Relaxed structures: Fd-3m Si(111) on Fm-3m LiF(100)

3 cells of Si(111) on 5 of LiF(100), with [10-1] along [001]; the film is strained by +3.3% and −0.6% in the plane and −0.5% along its normal. The learned potential PET-MAD placed the film on the substrate, for up to three pairs of terminations. DFT then relaxed up to 6 Å on each side of the interface, with the rest of the substrate held and the rest of the film rigid, and the same atoms of each slab alone.

The interface (F45H3Li45Si48), relaxed in r2SCAN+rVV10:
141
Lattice="2.8046 2.8046 0 -8.4139 5.6093 0 0 0 56" pbc="T T F"
F -1.398 1.402 6.559
Li -2.803 2.803 6.641
Li 0.001 2.803 6.641
F -4.202 4.207 6.559
F -1.398 4.207 6.559
Li -5.608 5.607 6.641
Li -2.803 5.607 6.641
F -7.007 7.011 6.559
F -4.202 7.011 6.559
Li -5.608 8.412 6.641
Li -1.398 1.404 8.575
F -2.802 2.804 8.586
F 0.003 2.804 8.586
Li -4.203 4.209 8.575
Li -1.398 4.209 8.575
F -8.411 5.609 8.586
F -5.607 5.609 8.586
F -2.802 5.609 8.586
Li -7.007 7.013 8.575
Li -4.203 7.013 8.575
Li 0 0 10.575
F -1.402 1.402 10.575
F 1.402 1.402 10.575
Li -2.805 2.805 10.575
Li 0 2.805 10.575
F -4.207 4.207 10.575
F -1.402 4.207 10.575
Li -5.609 5.609 10.575
Li -2.805 5.609 10.575
F -4.207 7.012 10.575
F 0 0 12.558
Li -1.402 1.402 12.558
Li 1.402 1.402 12.558
F -2.805 2.805 12.558
F 0 2.805 12.558
Li -4.207 4.207 12.558
Li -1.402 4.207 12.558
F -5.609 5.609 12.558
F -2.805 5.609 12.558
Li -4.207 7.012 12.558
Li 0 0 14.541
F -1.402 1.402 14.541
F 1.402 1.402 14.541
Li -2.805 2.805 14.541
Li 0 2.805 14.541
F -4.207 4.207 14.541
F -1.402 4.207 14.541
Li -5.609 5.609 14.541
Li -2.805 5.609 14.541
F -4.207 7.012 14.541
F 0 0 16.524
Li -1.402 1.402 16.524
Li 1.402 1.402 16.524
F -2.805 2.805 16.524
F 0 2.805 16.524
Li -4.207 4.207 16.524
Li -1.402 4.207 16.524
F -5.609 5.609 16.524
F -2.805 5.609 16.524
Li -4.207 7.012 16.524
F -1.406 1.407 18.48
F 1.391 1.414 18.515
Li -2.822 2.822 18.513
Li -0.002 2.807 18.488
F -4.204 4.205 18.524
F -1.398 4.204 18.518
Li -5.617 5.618 18.536
Li -2.807 5.612 18.535
F -4.215 7.02 18.521
Li -5.597 8.402 18.515
Li -1.402 1.403 20.332
F -0.013 2.819 20.511
Li -4.227 4.229 20.529
Li -1.397 4.203 20.549
F -5.634 5.637 20.502
F -2.789 5.595 20.5
Li -4.208 7.015 20.533
F -0.054 0.055 20.553
Li 1.382 1.424 20.56
F -2.757 2.758 20.567
F -4.218 4.222 22.447
F -4.193 7.001 22.436
F 1.263 1.544 22.459
F -1.318 4.126 22.487
Li -2.938 2.938 22.593
Li -5.574 5.576 22.61
Li -2.839 5.646 22.596
Li -0.025 2.825 22.707
Li -5.476 8.281 22.657
F -1.436 1.448 23.657
Si -6.12 6.135 25.256
Si -2.41 5.226 25.416
Si -1.407 1.42 25.455
Si -0.835 3.652 26.091
Si -4.579 4.589 26.061
Si -5.415 8.234 26.095
Si -4.52 4.536 28.442
Si -0.76 3.583 28.468
Si -5.466 8.287 28.45
Si 0.806 2.014 29.225
Si -2.947 2.963 29.196
Si -3.885 6.705 29.19
Si 0.801 2.022 31.568
Si -2.939 2.957 31.568
Si -3.874 6.696 31.568
Si -1.365 1.383 32.333
Si -2.3 5.122 32.333
Si -6.039 6.057 32.333
Si -1.381 1.399 34.687
Si -2.316 5.138 34.687
Si -6.055 6.073 34.687
Si -0.741 3.564 35.452
Si -4.481 4.499 35.452
Si -5.416 8.238 35.452
Si -0.757 3.58 37.805
Si -4.497 4.515 37.805
Si -5.432 8.255 37.805
Si 0.817 2.006 38.571
Si -2.923 2.941 38.571
Si -3.858 6.68 38.571
Si 0.801 2.022 40.924
Si -2.939 2.957 40.924
Si -3.874 6.696 40.924
Si -1.365 1.383 41.689
Si -2.3 5.122 41.689
Si -6.039 6.057 41.689
Si -1.353 1.37 44.039
Si -2.288 5.11 44.039
Si -6.027 6.045 44.039
Si -0.711 3.534 44.799
Si -4.45 4.469 44.799
Si -5.385 8.208 44.799
Si -0.711 3.531 47.15
Si -4.45 4.466 47.15
Si -5.385 8.205 47.15
Si 0.867 1.955 47.885
Si -2.872 2.89 47.885
Si -3.807 6.629 47.885
H 0.876 1.946 49.38
H -2.864 2.881 49.38
H -3.799 6.621 49.38

The strained slab of Fd-3m Si(111) alone (H3Si48), relaxed in r2SCAN+rVV10:
51
Lattice="2.8046 2.8046 0 -8.4139 5.6093 0 0 0 38.4" pbc="T T F"
Si -1.508 1.544 7.262
Si -2.444 5.283 7.261
Si -6.182 6.219 7.262
Si -0.865 3.705 7.845
Si -4.604 4.639 7.845
Si -8.343 5.574 7.845
Si -0.835 3.666 10.226
Si -4.575 4.6 10.226
Si -5.508 8.342 10.226
Si 0.741 2.092 10.981
Si -3 3.026 10.981
Si -3.936 6.764 10.981
Si 0.746 2.086 13.347
Si -2.994 3.021 13.347
Si -3.929 6.76 13.347
Si -1.42 1.446 14.112
Si -2.355 5.186 14.112
Si -6.094 6.121 14.112
Si -1.436 1.463 16.465
Si -2.371 5.202 16.465
Si -6.11 6.137 16.465
Si -0.797 3.628 17.231
Si -4.536 4.563 17.231
Si -5.471 8.302 17.231
Si -0.813 3.644 19.584
Si -4.552 4.579 19.584
Si -5.487 8.319 19.584
Si 0.762 2.07 20.349
Si -2.978 3.005 20.349
Si -3.913 6.744 20.349
Si 0.746 2.086 22.703
Si -2.994 3.021 22.703
Si -3.929 6.76 22.703
Si -1.42 1.446 23.468
Si -2.355 5.186 23.468
Si -6.094 6.121 23.468
Si -1.408 1.434 25.818
Si -2.343 5.174 25.818
Si -6.082 6.109 25.818
Si -0.766 3.598 26.578
Si -4.505 4.532 26.578
Si -5.44 8.272 26.578
Si -0.766 3.595 28.929
Si -4.505 4.53 28.929
Si -5.44 8.269 28.929
Si 0.812 2.019 29.664
Si -2.928 2.954 29.664
Si -3.862 6.693 29.664
H 0.821 2.011 31.159
H -2.919 2.945 31.159
H -3.854 6.685 31.159
